Hf5TaRu6 (Immm)

The starting structure is a guess, made by putting other elements into another crystal's structure, and relaxing or resizing it with learned potentials.

How was it computed?
The geometry is from r2SCAN (our DFT code, 500 eV cutoff) under symmetry constraints. Single-point runs followed with the hybrid HSE06 (our DFT code). Values from PBEsol (our DFT code) follow a separate relaxation.

Computing times, on virtual CPUs of a shared AMD EPYC server
Method | k-points | One run
r2SCAN (our DFT code) | 8×8×8 | 1.9 min on 2 CPUs
r2SCAN (VASP) | 8×8×8 | not given
PBEsol (our DFT code) | 8×8×8 | 81 s on 2 CPUs
r2SCAN+SOC (our DFT code) | 8×8×8 | 92 s on 8 CPUs
HSE06 (our DFT code) | 8×8×8 | 1.8 min on 16 CPUs
One run is the wall time to compute the 12-atom cell from scratch, at fixed geometry with those k-points, plus any analysis of its bands, orbitals and charges, which differs between methods.

HSE06 tends to make a metal's bands too wide and its moments too large, so a GGA is often nearer to measurement. The density of states is a broadened average over interpolated bands, and can be 20% or more from the value at the Fermi level itself.

Where are the atoms?
data_Hf5TaRu6
_symmetry_space_group_name_H-M 'Immm'
_symmetry_Int_Tables_number 71
_cell_length_a 4.55
_cell_length_b 6.429
_cell_length_c 13.645
_cell_angle_alpha 90
_cell_angle_beta 90
_cell_angle_gamma 90
loop_
_atom_site_label
_atom_site_fract_x
_atom_site_fract_y
_atom_site_fract_z
Ru1 0 0.2456 0.5
Ru2 0 0.2524 0.1647
Hf1 0 0 0
Hf2 0 0 0.334
Hf3 0.5 0 0.1669
Ta1 0 0.5 0

What is known of its stability?
At 0 K, PBEsol finds no imaginary vibration at the zone centre.

What does the calculation predict?
Property | Method and value
Formation energy (eV/atom) | r2SCAN gives −0.780, PBEsol gives −0.684
Volume per atom (Å³) | r2SCAN gives 16.63, PBEsol gives 16.32
Bulk modulus (GPa) | PBEsol gives 222
Density of states within 0.4 eV of E_F (states/eV per atom) | r2SCAN gives 0.44, HSE06 gives 0.29, PBEsol gives 0.49
Shear modulus (GPa) | PBEsol gives 98
Debye temperature from elasticity (K) | PBEsol gives 345

It has no band gap in r2SCAN, and the states at the Fermi level are mainly Ru d and Hf d. It has none in HSE06 either. The machine-learned potential PET-MAD-S 1.6 disagrees on the bulk modulus, giving 155 GPa.